Relaxed surfaces of CaFe2O4 (Pnma)

Miller indices refer to the conventional cell with roughly a = 9.2 Å, b = 3.0 Å, c = 10.7 Å. A slab's termination, or an adsorbate's site, needn't be the most stable one. Unless it was free, the lattice is the bulk crystal's, which may come from another functional.

A (201) slab (8 Ca, 16 Fe and 32 O atoms), relaxed in r2SCAN with the first 28 atoms held:
56
Lattice="3.0093 0 0 0 23.2512 0 0 0 24.9261" pbc="T T F"
Fe 0.752 16.058 10.44
O 2.257 7.132 10.689
Ca 0.752 18.999 10.942
O 2.257 3.738 11.245
O 0.752 14.298 11.346
O 0.752 9.603 11.367
O 2.257 17.068 11.418
Fe 2.257 22.291 11.414
O 2.257 1.021 11.472
Fe 0.752 2.335 11.499
O 2.257 12.029 11.738
Ca 0.752 5.461 11.767
O 2.257 20.425 12.073
Fe 2.257 8.456 12.214
Fe 0.752 11.147 12.713
O 0.752 22.43 12.853
O 0.752 7.574 13.188
Ca 2.257 14.142 13.159
Fe 2.257 17.268 13.427
O 0.752 2.535 13.508
O 0.752 18.582 13.454
Fe 0.752 20.563 13.512
O 2.257 5.305 13.58
O 2.257 10 13.559
O 0.752 15.865 13.681
Ca 2.257 0.605 13.984
O 0.752 12.471 14.237
Fe 2.257 3.545 14.486
O 2.257 21.987 7.807
Fe 0.752 21.051 8.588
O 0.752 8.798 8.67
Ca 2.257 0.677 8.984
O 0.752 5.226 9.147
O 0.752 2.471 9.161
Fe 2.257 3.94 9.288
O 2.257 19.884 9.32
Fe 0.752 7.219 9.405
O 0.752 12.311 9.414
O 2.257 15.398 9.48
Ca 2.257 10.348 9.616
O 0.752 22.39 10.073
Fe 2.257 13.306 10.181
Fe 0.752 6.297 14.745
O 2.257 20.464 14.853
Ca 0.752 9.255 15.31
O 0.752 4.205 15.446
O 2.257 7.292 15.512
Fe 2.257 12.384 15.521
Fe 0.752 15.664 15.638
O 0.752 22.971 15.606
O 2.257 14.377 15.779
O 2.257 17.132 15.765
Ca 0.752 18.927 15.942
O 2.257 10.805 16.256
Fe 2.257 21.803 16.338
O 0.752 20.868 17.119

A (201) slab (8 Ca, 16 Fe and 32 O atoms), relaxed in r2SCAN with the first 40 atoms held:
56
Lattice="3.0093 0 0 0 23.2512 0 0 0 24.9261" pbc="T T F"
O 2.257 21.987 6.557
Fe 0.752 21.051 7.338
O 0.752 8.798 7.42
Ca 2.257 0.677 7.734
O 0.752 2.471 7.911
O 0.752 5.226 7.897
Fe 2.257 3.94 8.038
O 2.257 19.884 8.07
Fe 0.752 7.219 8.155
O 0.752 12.311 8.164
O 2.257 15.398 8.23
Ca 2.257 10.348 8.366
O 0.752 22.39 8.823
Fe 2.257 13.306 8.931
Fe 0.752 16.058 9.19
O 2.257 7.132 9.439
Ca 0.752 18.999 9.692
O 2.257 3.738 9.995
O 0.752 9.603 10.117
O 0.752 14.298 10.096
O 2.257 1.021 10.222
Fe 0.752 2.335 10.249
O 2.257 17.068 10.168
Fe 2.257 22.291 10.164
Ca 0.752 5.461 10.517
O 2.257 12.029 10.488
O 2.257 20.425 10.823
Fe 2.257 8.456 10.964
Fe 0.752 11.147 11.463
O 0.752 22.43 11.603
O 0.752 7.574 11.938
Ca 2.257 14.142 11.909
Fe 2.257 17.268 12.177
O 0.752 18.582 12.204
O 0.752 2.535 12.258
O 2.257 5.305 12.33
O 2.257 10 12.309
Fe 0.752 20.563 12.262
O 0.752 15.865 12.431
Ca 2.257 0.605 12.734
O 0.752 12.554 12.981
Fe 2.257 3.725 13.28
Fe 0.752 6.355 13.534
O 2.257 20.466 13.604
Ca 0.752 9.301 14.076
O 0.752 4.372 14.251
O 2.257 7.361 14.275
Fe 2.257 12.435 14.271
Fe 0.752 15.682 14.391
O 0.752 22.958 14.368
O 2.257 17.146 14.512
O 2.257 14.406 14.559
Ca 0.752 18.934 14.693
O 2.257 10.854 15.001
Fe 2.257 21.802 15.093
O 0.752 20.865 15.877

A (201) slab with H added as an adsorbate (16 Ca, 32 Fe, 1 H and 64 O atoms, net moment 0.8 μB), relaxed in r2SCAN with the first 80 atoms held:
113
Lattice="6.0186 0 0 0 23.2512 0 0 0 24.9261" pbc="T T F"
O 2.257 21.987 6.557
O 5.266 21.987 6.557
Fe 0.752 21.051 7.338
Fe 3.762 21.051 7.338
O 0.752 8.798 7.42
O 3.762 8.798 7.42
Ca 2.257 0.677 7.734
Ca 5.266 0.677 7.734
O 0.752 2.471 7.911
O 3.762 2.471 7.911
O 0.752 5.226 7.897
O 3.762 5.226 7.897
Fe 2.257 3.94 8.038
Fe 5.266 3.94 8.038
O 2.257 19.884 8.07
O 5.266 19.884 8.07
Fe 0.752 7.219 8.155
Fe 3.762 7.219 8.155
O 0.752 12.311 8.164
O 3.762 12.311 8.164
O 2.257 15.398 8.23
O 5.266 15.398 8.23
Ca 2.257 10.348 8.366
Ca 5.266 10.348 8.366
O 0.752 22.39 8.823
O 3.762 22.39 8.823
Fe 2.257 13.306 8.931
Fe 5.266 13.306 8.931
Fe 0.752 16.058 9.19
Fe 3.762 16.058 9.19
O 2.257 7.132 9.439
O 5.266 7.132 9.439
Ca 0.752 18.999 9.692
Ca 3.762 18.999 9.692
O 2.257 3.738 9.995
O 5.266 3.738 9.995
O 0.752 9.603 10.117
O 3.762 9.603 10.117
O 0.752 14.298 10.096
O 3.762 14.298 10.096
O 2.257 1.021 10.222
O 5.266 1.021 10.222
Fe 0.752 2.335 10.249
Fe 3.762 2.335 10.249
O 2.257 17.068 10.168
O 5.266 17.068 10.168
Fe 2.257 22.291 10.164
Fe 5.266 22.291 10.164
Ca 0.752 5.461 10.517
Ca 3.762 5.461 10.517
O 2.257 12.029 10.488
O 5.266 12.029 10.488
O 2.257 20.425 10.823
O 5.266 20.425 10.823
Fe 2.257 8.456 10.964
Fe 5.266 8.456 10.964
Fe 0.752 11.147 11.463
Fe 3.762 11.147 11.463
O 0.752 22.43 11.603
O 3.762 22.43 11.603
O 0.752 7.574 11.938
O 3.762 7.574 11.938
Ca 2.257 14.142 11.909
Ca 5.266 14.142 11.909
Fe 2.257 17.268 12.177
Fe 5.266 17.268 12.177
O 0.752 18.582 12.204
O 3.762 18.582 12.204
O 0.752 2.535 12.258
O 3.762 2.535 12.258
O 2.257 5.305 12.33
O 5.266 5.305 12.33
O 2.257 10 12.309
O 5.266 10 12.309
Fe 0.752 20.563 12.262
Fe 3.762 20.563 12.262
O 0.752 15.865 12.431
O 3.762 15.865 12.431
Ca 2.257 0.605 12.734
Ca 5.266 0.605 12.734
O 3.761 12.547 12.981
O 0.751 12.55 12.983
Fe 2.256 3.727 13.28
Fe 5.265 3.727 13.28
Fe 0.752 6.355 13.533
Fe 3.761 6.355 13.534
O 2.249 20.471 13.662
O 5.277 20.472 13.662
Ca 0.751 9.299 14.071
Ca 3.761 9.299 14.071
O 0.751 4.367 14.257
O 3.76 4.369 14.257
O 2.256 7.358 14.277
O 5.265 7.358 14.278
Fe 2.257 12.426 14.27
Fe 5.264 12.428 14.271
Fe 0.751 15.648 14.397
Fe 3.76 15.676 14.395
O 3.76 23 14.351
O 2.269 17.141 14.526
O 5.258 17.144 14.521
O 0.752 22.892 14.462
O 2.26 14.394 14.565
O 5.262 14.394 14.567
Ca 0.755 18.84 14.61
Ca 3.763 18.939 14.714
O 2.257 10.846 15.006
O 5.267 10.848 15.004
Fe 2.322 21.824 15.054
Fe 5.193 21.826 15.056
O 3.755 20.886 15.959
O 0.75 20.676 16.057
H 0.75 20.721 17.017

A (201) slab (16 Ca, 32 Fe and 64 O atoms), relaxed in r2SCAN with the first 80 atoms held:
112
Lattice="6.0186 0 0 0 23.2512 0 0 0 24.9261" pbc="T T F"
O 2.257 21.987 6.557
O 5.266 21.987 6.557
Fe 0.752 21.051 7.338
Fe 3.762 21.051 7.338
O 0.752 8.798 7.42
O 3.762 8.798 7.42
Ca 2.257 0.677 7.734
Ca 5.266 0.677 7.734
O 0.752 2.471 7.911
O 3.762 2.471 7.911
O 0.752 5.226 7.897
O 3.762 5.226 7.897
Fe 2.257 3.94 8.038
Fe 5.266 3.94 8.038
O 2.257 19.884 8.07
O 5.266 19.884 8.07
Fe 0.752 7.219 8.155
Fe 3.762 7.219 8.155
O 0.752 12.311 8.164
O 3.762 12.311 8.164
O 2.257 15.398 8.23
O 5.266 15.398 8.23
Ca 2.257 10.348 8.366
Ca 5.266 10.348 8.366
O 0.752 22.39 8.823
O 3.762 22.39 8.823
Fe 2.257 13.306 8.931
Fe 5.266 13.306 8.931
Fe 0.752 16.058 9.19
Fe 3.762 16.058 9.19
O 2.257 7.132 9.439
O 5.266 7.132 9.439
Ca 0.752 18.999 9.692
Ca 3.762 18.999 9.692
O 2.257 3.738 9.995
O 5.266 3.738 9.995
O 0.752 9.603 10.117
O 3.762 9.603 10.117
O 0.752 14.298 10.096
O 3.762 14.298 10.096
O 2.257 1.021 10.222
O 5.266 1.021 10.222
Fe 0.752 2.335 10.249
Fe 3.762 2.335 10.249
O 2.257 17.068 10.168
O 5.266 17.068 10.168
Fe 2.257 22.291 10.164
Fe 5.266 22.291 10.164
Ca 0.752 5.461 10.517
Ca 3.762 5.461 10.517
O 2.257 12.029 10.488
O 5.266 12.029 10.488
O 2.257 20.425 10.823
O 5.266 20.425 10.823
Fe 2.257 8.456 10.964
Fe 5.266 8.456 10.964
Fe 0.752 11.147 11.463
Fe 3.762 11.147 11.463
O 0.752 22.43 11.603
O 3.762 22.43 11.603
O 0.752 7.574 11.938
O 3.762 7.574 11.938
Ca 2.257 14.142 11.909
Ca 5.266 14.142 11.909
Fe 2.257 17.268 12.177
Fe 5.266 17.268 12.177
O 0.752 18.582 12.204
O 3.762 18.582 12.204
O 0.752 2.535 12.258
O 3.762 2.535 12.258
O 2.257 5.305 12.33
O 5.266 5.305 12.33
O 2.257 10 12.309
O 5.266 10 12.309
Fe 0.752 20.563 12.262
Fe 3.762 20.563 12.262
O 0.752 15.865 12.431
O 3.762 15.865 12.431
Ca 2.257 0.605 12.734
Ca 5.266 0.605 12.734
O 0.752 12.554 12.982
O 3.761 12.554 12.981
Fe 2.255 3.725 13.28
Fe 5.264 3.725 13.28
Fe 0.751 6.356 13.535
Fe 3.76 6.356 13.535
O 2.259 20.466 13.604
O 5.266 20.465 13.605
Ca 0.752 9.302 14.077
Ca 3.761 9.302 14.076
O 0.751 4.372 14.252
O 3.76 4.372 14.252
O 2.255 7.362 14.275
O 5.265 7.361 14.275
Fe 2.257 12.436 14.271
Fe 5.265 12.437 14.272
Fe 0.751 15.679 14.392
Fe 3.76 15.687 14.389
O 0.753 22.956 14.367
O 3.762 22.958 14.365
O 2.263 17.147 14.511
O 5.264 17.147 14.509
O 2.259 14.407 14.559
O 5.261 14.407 14.559
Ca 0.754 18.93 14.688
Ca 3.763 18.939 14.698
O 2.257 10.856 15.002
O 5.265 10.855 15.001
Fe 2.256 21.801 15.092
Fe 5.267 21.8 15.092
O 0.753 20.859 15.876
O 3.762 20.87 15.879
